Relaxed structures from a DFT study of an ordered monolayer of the aminosilane C6H17NSi (O-H* + R-SiMe2(NMe2) → O-SiMe2R* + HNMe2, R = ethyl) on hydroxylated α-Al2O3(0001), with 15.3 bridging OH per nm²

They can include metastable forms, forms that only their symmetry keeps from distorting, and reference structures, such as a clean host or a free molecule. Many lattices were held, and may come from another functional. Learned potentials proposed many of the starting structures, and made any amorphous part.

A slab (35 Al, 8 C, 35 H, 60 O and 2 Si atoms), relaxed in rev-vdW-DF2 with the first 25 atoms held:
140
Lattice="-9.881 7.7793 0 -2.6948 -7.7793 0 0 0 30" pbc="T T F"
Al -2.694 -7.779 1
Al -3.592 -3.111 1
Al -8.084 -1.556 1
Al -4.49 1.556 1
Al -8.982 3.112 1
O -5.887 -5.154 1.137
O -3.316 -4.77 1.137
O -7.807 -3.214 1.137
O -5.167 -2.522 1.137
O -2.294 -2.043 1.137
O -9.658 -0.966 1.137
O -6.786 -0.487 1.137
O -4.214 -0.102 1.137
O -1.574 0.59 1.137
O -11.277 1.069 1.137
O -8.705 1.453 1.137
O -6.065 2.146 1.137
O -10.557 3.702 1.137
O -7.684 4.181 1.137
O -9.604 6.121 1.137
Al -1.796 -5.186 2.002
Al -6.287 -3.63 2.002
Al -2.694 -0.518 2.002
Al -7.185 1.038 2.002
Al -8.084 5.705 2.002
Al -4.492 -5.705 2.301
Al -5.39 -1.037 2.299
Al -9.879 0.521 2.301
Al -6.287 3.63 2.303
Al -10.777 5.187 2.298
O -2.911 -6.159 3.304
O -4.89 -4.116 3.297
O -2.075 -3.734 3.294
O -6.57 -2.182 3.289
O -3.81 -1.485 3.293
O -1.295 -0.991 3.297
O -11.058 -0.618 3.296
O -8.305 0.07 3.301
O -5.786 0.552 3.295
O -2.977 0.936 3.304
O -10.279 2.115 3.302
O -7.474 2.486 3.306
O -4.704 3.175 3.304
O -9.204 4.736 3.298
O -6.685 5.224 3.294
Al -3.591 -3.11 4.166
Al -8.079 -1.557 4.174
Al -12.569 -0.001 4.177
Al -4.497 1.548 4.19
Al -8.986 3.117 4.193
Al -1.799 -5.185 4.644
Al -6.284 -3.639 4.641
Al -2.693 -0.51 4.638
Al -7.197 1.037 4.647
Al -8.083 5.709 4.637
O -3.323 -4.548 5.49
O -7.806 -2.998 5.494
O -4.98 -2.621 5.48
O -2.474 -2.147 5.482
O -9.471 -1.08 5.503
O -6.969 -0.604 5.485
O -4.196 0.122 5.525
O -1.405 0.495 5.533
O -11.451 0.977 5.53
O -8.732 1.673 5.537
O -5.87 2.032 5.484
O -3.372 2.504 5.54
O -10.374 3.583 5.523
O -7.879 4.076 5.494
O -9.609 6.354 5.483
Al -5.388 -1.04 6.422
Al -6.291 3.626 6.406
Al -10.77 5.191 6.417
Al -4.49 -5.691 6.472
Al -9.867 0.503 6.477
Al -3.606 -3.081 6.741
Al -2.712 -7.746 6.765
Al -8.1 -1.55 6.765
Al -4.503 1.573 6.805
Al -9.013 3.118 6.813
O -4.764 -4.189 7.595
O -2.067 -3.58 7.586
O -6.555 -2.037 7.62
O -1.169 -1.105 7.621
O -11.052 -0.458 7.598
O -5.696 0.442 7.603
O -7.424 2.641 7.558
O -3.113 -6.217 7.687
H -2.391 -5.542 7.678
H -6.851 -4.032 7.677
O -4.003 -1.564 7.675
H -3.226 -0.958 7.687
O -8.475 -0.021 7.669
H -7.715 0.61 7.669
O -4.923 3.124 7.677
O -9.393 4.677 7.684
O -6.558 5.119 7.662
H -8.613 5.284 7.694
O -3.041 1.171 7.895
O -10.051 2.026 7.902
H -4.553 -4.389 8.521
H -1.94 -3.337 8.516
H -6.387 -1.781 8.541
H -0.819 -1.386 8.484
H -10.859 -0.321 8.538
H -5.421 0.191 8.5
H -7.211 2.797 8.488
H -6.168 4.793 8.493
Si -2.992 1.173 9.568
Si -9.978 2.022 9.572
H -0.718 0.255 9.823
H -2.382 -4.833 9.885
H -6.171 -4.163 9.969
H -9.528 -0.43 9.959
H -8.087 3.64 10.024
H -1.956 -1.009 10.053
H -4.835 -0.487 10.125
H -11.008 4.205 10.093
H -5.473 1.207 10.156
H -7.514 1.927 10.153
C -1.678 0.03 10.313
C -8.353 2.617 10.338
C -11.285 3.162 10.348
C -5.465 -4.902 10.379
H -4.446 -4.478 10.351
H -11.253 -0.075 10.355
C -10.222 0.319 10.375
C -4.603 0.566 10.368
H -5.704 -5.026 11.449
H -9.969 0.435 11.442
H -8.492 2.643 11.432
H -4.451 0.599 11.459
C -1.533 0.135 11.839
C -11.408 3.06 11.877
H -3.96 -6.625 12.157
H -0.745 -0.54 12.213
H -11.677 2.041 12.196
H -2.304 -4.04 12.264
H -2.463 -0.139 12.361
H -10.467 3.326 12.382

A slab (35 Al, 8 C, 35 H, 60 O and 2 Si atoms), relaxed in rev-vdW-DF2 with the first 25 atoms held:
140
Lattice="-9.881 7.7793 0 -2.6948 -7.7793 0 0 0 30" pbc="T T F"
Al -2.694 -7.779 1
Al -3.592 -3.111 1
Al -8.084 -1.556 1
Al -4.49 1.556 1
Al -8.982 3.112 1
O -5.887 -5.154 1.137
O -3.316 -4.77 1.137
O -7.807 -3.214 1.137
O -5.167 -2.522 1.137
O -2.294 -2.043 1.137
O -9.658 -0.966 1.137
O -6.786 -0.487 1.137
O -4.214 -0.102 1.137
O -1.574 0.59 1.137
O -11.277 1.069 1.137
O -8.705 1.453 1.137
O -6.065 2.146 1.137
O -10.557 3.702 1.137
O -7.684 4.181 1.137
O -9.604 6.121 1.137
Al -1.796 -5.186 2.002
Al -6.287 -3.63 2.002
Al -2.694 -0.518 2.002
Al -7.185 1.038 2.002
Al -8.084 5.705 2.002
Al -4.489 -5.704 2.298
Al -5.389 -1.037 2.298
Al -9.882 0.519 2.304
Al -6.289 3.631 2.301
Al -10.777 5.188 2.305
O -2.914 -6.155 3.299
O -4.89 -4.108 3.291
O -2.075 -3.731 3.297
O -6.571 -2.177 3.293
O -3.808 -1.49 3.299
O -1.293 -0.997 3.303
O -11.068 -0.628 3.304
O -8.303 0.07 3.295
O -5.787 0.562 3.295
O -2.971 0.934 3.293
O -10.275 2.11 3.3
O -7.47 2.491 3.303
O -4.711 3.179 3.296
O -9.197 4.735 3.316
O -6.69 5.218 3.297
Al -2.693 -7.774 4.195
Al -3.59 -3.116 4.174
Al -8.09 -1.557 4.171
Al -4.484 1.558 4.166
Al -8.984 3.107 4.198
Al -6.293 -3.625 4.633
Al -2.691 -0.518 4.638
Al -7.183 1.043 4.637
Al -11.674 2.592 4.642
Al -8.094 5.699 4.657
O -3.322 -4.541 5.487
O -7.807 -2.99 5.498
O -4.979 -2.629 5.495
O -2.468 -2.135 5.523
O -9.47 -1.07 5.48
O -6.97 -0.595 5.486
O -4.219 0.125 5.477
O -1.393 0.471 5.524
O -11.47 0.954 5.491
O -8.685 1.677 5.528
O -5.896 2.05 5.522
O -3.373 2.523 5.486
O -10.359 3.583 5.5
O -7.857 4.059 5.545
O -9.631 6.337 5.544
Al -4.482 -5.699 6.423
Al -5.392 -1.035 6.41
Al -9.884 0.518 6.417
Al -6.272 3.642 6.476
Al -10.773 5.158 6.456
Al -4.507 1.579 6.744
Al -3.618 -3.078 6.766
Al -8.1 -1.527 6.757
Al -0.036 0.002 6.82
Al -8.969 3.117 6.816
H -2.307 -5.598 7.649
O -2.069 -3.57 7.584
O -6.558 -2.025 7.612
O -11.023 -0.469 7.577
O -5.668 0.453 7.598
O -2.969 1.093 7.596
O -10.176 2.005 7.616
O -6.558 5.143 7.617
O -3.089 -6.202 7.666
O -4.749 -4.212 7.668
H -6.83 -4.047 7.706
O -4.015 -1.54 7.67
H -3.281 -0.881 7.666
O -8.496 -0.001 7.674
H -7.713 0.597 7.674
O -4.891 3.098 7.674
O -9.408 4.663 7.675
H -8.66 5.306 7.683
O -1.105 -1.055 7.91
O -7.489 2.72 7.887
H -4.35 -4.504 8.508
H -1.885 -3.411 8.522
H -6.369 -1.807 8.538
H -10.799 -0.369 8.514
H -5.35 0.178 8.475
H -2.845 1.372 8.517
H -9.934 1.733 8.516
H -6.289 4.914 8.521
Si -1.116 -1.01 9.578
Si -7.338 2.662 9.555
H -9.69 3.426 9.801
H -4.124 -6.325 9.901
H -3.098 -2.492 9.854
H -7.012 0.175 9.88
H -8.64 5.935 9.943
H -5.273 4.043 9.993
H -1.605 -3.404 10.224
H -5.469 1.071 10.187
H -11.462 -0.081 10.3
C -1.881 0.549 10.337
H -2.981 0.591 10.264
C -6.567 1.097 10.286
H -9.519 1.718 10.284
C -2.118 -2.432 10.362
C -9.059 2.725 10.369
C -6.305 4.029 10.378
H -6.727 5.048 10.35
C -9.279 6.721 10.37
H -1.641 0.556 11.414
H -6.781 1.114 11.369
H -6.242 3.759 11.446
H -9.389 6.514 11.448
C -2.353 -2.254 11.874
C -9.057 3.113 11.857
H -8.687 4.139 12.003
H -2.978 -1.373 12.083
H -2.869 -3.129 12.3
H -10.071 3.065 12.287
H -1.409 -2.132 12.429
H -8.419 2.445 12.459

A slab (35 Al, 8 C, 35 H, 60 O and 2 Si atoms), relaxed in rev-vdW-DF2 with the first 25 atoms held:
140
Lattice="-9.881 7.7793 0 -2.6948 -7.7793 0 0 0 30" pbc="T T F"
Al -2.694 -7.779 1
Al -3.592 -3.111 1
Al -8.084 -1.556 1
Al -4.49 1.556 1
Al -8.982 3.112 1
O -5.887 -5.154 1.137
O -3.316 -4.77 1.137
O -7.807 -3.214 1.137
O -5.167 -2.522 1.137
O -2.294 -2.043 1.137
O -9.658 -0.966 1.137
O -6.786 -0.487 1.137
O -4.214 -0.102 1.137
O -1.574 0.59 1.137
O -11.277 1.069 1.137
O -8.705 1.453 1.137
O -6.065 2.146 1.137
O -10.557 3.702 1.137
O -7.684 4.181 1.137
O -9.604 6.121 1.137
Al -1.796 -5.186 2.002
Al -6.287 -3.63 2.002
Al -2.694 -0.518 2.002
Al -7.185 1.038 2.002
Al -8.084 5.705 2.002
Al -4.489 -5.704 2.298
Al -5.389 -1.037 2.298
Al -9.882 0.519 2.303
Al -6.29 3.631 2.3
Al -10.777 5.188 2.306
O -2.914 -6.155 3.3
O -4.889 -4.108 3.291
O -2.075 -3.731 3.298
O -6.57 -2.176 3.291
O -3.807 -1.49 3.3
O -1.293 -0.998 3.303
O -11.069 -0.628 3.304
O -8.303 0.07 3.294
O -5.786 0.562 3.295
O -2.971 0.933 3.293
O -10.276 2.11 3.301
O -7.471 2.49 3.303
O -4.711 3.178 3.295
O -9.198 4.735 3.317
O -6.69 5.218 3.295
Al -2.694 -7.774 4.195
Al -3.589 -3.116 4.176
Al -8.09 -1.557 4.167
Al -4.484 1.557 4.167
Al -8.984 3.107 4.198
Al -6.292 -3.624 4.631
Al -2.691 -0.52 4.64
Al -7.184 1.043 4.637
Al -11.673 2.593 4.643
Al -8.094 5.698 4.656
O -3.319 -4.541 5.491
O -7.807 -2.988 5.489
O -4.979 -2.63 5.495
O -2.466 -2.136 5.526
O -9.472 -1.069 5.477
O -6.967 -0.594 5.483
O -4.221 0.127 5.481
O -1.392 0.471 5.522
O -11.471 0.955 5.495
O -8.688 1.675 5.527
O -5.898 2.049 5.523
O -3.374 2.523 5.484
O -10.361 3.583 5.505
O -7.857 4.056 5.54
O -9.628 6.338 5.545
Al -4.485 -5.698 6.419
Al -5.391 -1.033 6.412
Al -9.885 0.516 6.421
Al -6.273 3.645 6.468
Al -10.77 5.159 6.465
Al -8.097 -1.529 6.749
Al -4.51 1.586 6.746
Al -3.618 -3.081 6.771
Al -0.034 0.003 6.818
Al -8.969 3.112 6.817
O -2.073 -3.562 7.606
O -6.556 -2.024 7.608
H -3.279 -0.883 7.648
O -11.023 -0.471 7.589
O -5.67 0.459 7.613
O -2.968 1.092 7.588
O -10.178 2.005 7.622
O -6.557 5.141 7.603
O -3.104 -6.203 7.67
H -2.325 -5.593 7.659
O -4.75 -4.214 7.669
H -6.83 -4.019 7.685
O -4.015 -1.54 7.663
O -8.489 -0.007 7.662
H -7.709 0.596 7.672
O -4.888 3.121 7.657
O -9.395 4.66 7.67
H -8.648 5.306 7.677
O -1.093 -1.06 7.905
O -7.494 2.706 7.89
H -4.345 -4.524 8.499
H -1.878 -3.389 8.54
H -6.374 -1.8 8.534
H -10.828 -0.301 8.523
H -5.344 0.205 8.493
H -2.826 1.318 8.52
H -9.925 1.734 8.521
H -6.319 4.928 8.519
Si -1.126 -1.011 9.574
Si -7.354 2.666 9.561
H -3.58 -0.505 9.825
H -12.06 0.832 9.82
H -4.93 2.052 9.755
H -8.956 0.799 9.883
H -10.357 4.346 9.922
H -8.005 5.085 9.923
H -11.31 -0.718 10.291
C -2.653 -0.167 10.309
H -5.963 0.678 10.297
H -2.621 0.938 10.311
C -5.852 1.776 10.28
H -9.764 2.35 10.258
H -2.2 -3.175 10.391
C -1.188 -2.729 10.377
C -12.229 -0.108 10.374
C -8.827 1.777 10.385
C -7.287 4.383 10.367
H -6.282 4.846 10.367
H -5.751 2.092 11.332
H -0.904 -2.611 11.437
H -2.712 -0.462 11.37
H -7.553 4.26 11.431
C -12.458 0.216 11.86
C -8.618 1.532 11.891
H -3.436 -6.89 12
H -7.736 0.902 12.081
H -11.581 0.714 12.301
H -9.484 1.018 12.335
H -8.479 2.472 12.447
H -9.954 7.089 12.458

A slab (35 Al, 15 H and 60 O atoms), relaxed in rev-vdW-DF2 with the first 25 atoms held:
110
Lattice="-9.881 7.7793 0 -2.6948 -7.7793 0 0 0 30" pbc="T T F"
Al -2.694 -7.779 1
Al -3.592 -3.111 1
Al -8.084 -1.556 1
Al -4.49 1.556 1
Al -8.982 3.112 1
O -5.887 -5.154 1.137
O -3.316 -4.77 1.137
O -7.807 -3.214 1.137
O -5.167 -2.522 1.137
O -2.294 -2.043 1.137
O -9.658 -0.966 1.137
O -6.786 -0.487 1.137
O -4.214 -0.102 1.137
O -1.574 0.59 1.137
O -11.277 1.069 1.137
O -8.705 1.453 1.137
O -6.065 2.146 1.137
O -10.557 3.702 1.137
O -7.684 4.181 1.137
O -9.604 6.121 1.137
Al -1.796 -5.186 2.002
Al -6.287 -3.63 2.002
Al -2.694 -0.518 2.002
Al -7.185 1.038 2.002
Al -8.084 5.705 2.002
Al -4.491 -5.704 2.302
Al -0.897 -2.592 2.301
Al -5.389 -1.036 2.302
Al -9.88 0.519 2.302
Al -6.287 3.631 2.302
O -2.912 -6.156 3.301
O -4.889 -4.111 3.297
O -2.078 -3.733 3.298
O -6.569 -2.179 3.299
O -3.811 -1.489 3.299
O -1.295 -0.999 3.297
O -11.06 -0.621 3.297
O -8.302 0.065 3.3
O -5.788 0.556 3.298
O -2.976 0.934 3.299
O -10.278 2.113 3.297
O -7.468 2.489 3.298
O -4.71 3.177 3.299
O -9.2 4.735 3.299
O -6.685 5.224 3.297
Al -3.592 -3.112 4.18
Al -8.081 -1.558 4.181
Al -4.491 1.554 4.181
Al -8.981 3.111 4.181
Al -9.879 7.777 4.181
Al -1.798 -5.187 4.641
Al -6.288 -3.631 4.641
Al -2.696 -0.517 4.642
Al -7.189 1.037 4.64
Al -8.086 5.706 4.64
O -3.319 -4.548 5.504
O -7.809 -2.991 5.502
O -4.98 -2.631 5.506
O -2.477 -2.149 5.506
O -9.472 -1.077 5.506
O -6.969 -0.594 5.506
O -4.216 0.121 5.504
O -1.388 0.478 5.507
O -11.462 0.963 5.506
O -8.709 1.675 5.502
O -5.88 2.037 5.505
O -3.376 2.519 5.507
O -10.371 3.59 5.507
O -7.868 4.074 5.504
O -9.606 6.343 5.502
Al -4.487 -5.707 6.438
Al -5.386 -1.039 6.435
Al -9.877 0.517 6.436
Al -6.285 3.629 6.433
Al -10.774 5.185 6.436
Al -2.715 -7.758 6.78
Al -3.613 -3.09 6.779
Al -8.105 -1.536 6.778
Al -4.511 1.579 6.779
Al -9.005 3.13 6.78
O -2.067 -3.584 7.627
O -6.559 -2.027 7.626
O -11.048 -0.472 7.624
O -2.964 1.082 7.622
O -7.456 2.637 7.621
O -3.11 -6.23 7.692
H -2.349 -5.603 7.718
O -4.753 -4.221 7.67
H -6.835 -4.045 7.711
O -4.008 -1.56 7.69
O -1.154 -1.113 7.674
H -3.249 -0.93 7.714
O -8.499 -0.006 7.693
O -5.648 0.447 7.673
H -7.734 0.619 7.713
O -10.142 1.998 7.668
O -4.905 3.109 7.69
O -9.396 4.66 7.69
O -6.548 5.112 7.671
H -8.627 5.28 7.712
H -4.38 -4.505 8.523
H -1.887 -3.337 8.547
H -6.378 -1.783 8.547
H -0.753 -1.407 8.511
H -10.855 -0.242 8.545
H -5.258 0.154 8.515
H -2.775 1.312 8.544
H -9.758 1.714 8.515
H -7.262 2.861 8.544
H -6.153 4.816 8.51
